Relaxed structures: R-3 BaSnF6(01-12) on R-3c AlF3(01-12)

2 cells of BaSnF6(01-12) on 3 of AlF3(01-12), with [01-1-1] along [01-1-1]; the film is strained by +2.4% and −1.7% in the plane and −0.4% along its normal. The learned potential PET-MAD placed the film on the substrate, for up to three pairs of terminations. DFT then relaxed up to 6 Å on each side of the interface, with the rest of the substrate held and the rest of the film rigid, and the same atoms of each slab alone.

The strained slab of R-3 BaSnF6(01-12) alone (12 Ba, 72 F and 12 Sn atoms), relaxed in r2SCAN+rVV10:
96
Lattice="0 4.9969 0 -14.3854 0 0 0 0 33.6" pbc="T T F"
F -13.968 4.421 7.117
F -6.776 4.421 7.117
F -11.902 1.207 8.087
F -4.709 1.206 8.087
F -7.701 1.703 8.395
F -0.509 1.703 8.395
Sn -13.539 0.318 8.756
Sn -6.346 0.317 8.755
Ba -9.955 2.872 9.039
Ba -2.762 2.872 9.039
F -12.414 3.767 9.387
F -5.222 3.766 9.387
F -7.786 4.284 9.738
F -0.593 4.283 9.738
F -10.281 0.296 10.249
F -3.089 0.296 10.249
F -13.162 1.044 10.57
F -5.971 1.043 10.569
F -8.464 1.95 11.228
F -1.272 1.95 11.228
F -11.01 2.527 11.563
F -3.817 2.527 11.563
Ba -13.537 3.47 11.986
Ba -6.345 3.47 11.986
Sn -9.927 0.953 12.084
Sn -2.735 0.952 12.084
F -8.878 4.351 12.56
F -1.685 4.351 12.56
F -11.432 4.984 12.903
F -4.239 4.984 12.903
F -13.967 0.902 13.416
F -6.774 0.902 13.416
F -9.52 1.632 13.877
F -2.327 1.632 13.877
F -12.055 2.557 14.347
F -4.862 2.557 14.347
F -7.409 3.167 14.711
F -0.216 3.167 14.711
Sn -13.543 1.581 15.223
Sn -6.351 1.581 15.223
Ba -9.946 4.079 15.222
Ba -2.754 4.079 15.222
F -12.488 4.989 15.732
F -5.295 4.989 15.732
F -7.837 0.599 16.097
F -0.645 0.599 16.097
F -10.37 1.527 16.571
F -3.178 1.527 16.571
F -13.116 2.257 17.032
F -5.924 2.257 17.032
F -8.459 3.182 17.501
F -1.266 3.182 17.501
F -11.005 3.792 17.866
F -3.812 3.792 17.866
Sn -9.947 2.206 18.378
Sn -2.754 2.206 18.378
Ba -13.543 4.704 18.377
Ba -6.35 4.704 18.377
F -8.891 0.617 18.887
F -1.699 0.617 18.887
F -11.434 1.225 19.252
F -4.241 1.225 19.252
F -13.967 2.152 19.726
F -6.774 2.152 19.726
F -9.52 2.882 20.186
F -2.327 2.882 20.186
F -12.055 3.807 20.656
F -4.862 3.807 20.656
F -7.412 4.441 21.04
F -0.219 4.441 21.04
Sn -13.547 2.844 21.512
Sn -6.355 2.844 21.512
Ba -9.939 0.319 21.621
Ba -2.746 0.319 21.621
F -12.461 1.27 22.032
F -5.268 1.27 22.032
F -7.819 1.853 22.378
F -0.626 1.853 22.378
F -10.309 2.756 23.057
F -3.117 2.756 23.057
F -13.181 3.512 23.34
F -5.989 3.512 23.34
F -8.492 4.514 23.885
F -1.3 4.514 23.885
F -11.066 0.029 24.242
F -3.873 0.029 24.242
Ba -13.517 0.927 24.58
Ba -6.324 0.927 24.58
Sn -9.93 3.484 24.876
Sn -2.738 3.484 24.876
F -8.559 2.108 25.239
F -1.367 2.108 25.239
F -11.569 2.589 25.547
F -4.376 2.589 25.547
F -9.493 4.393 26.509
F -2.3 4.393 26.509
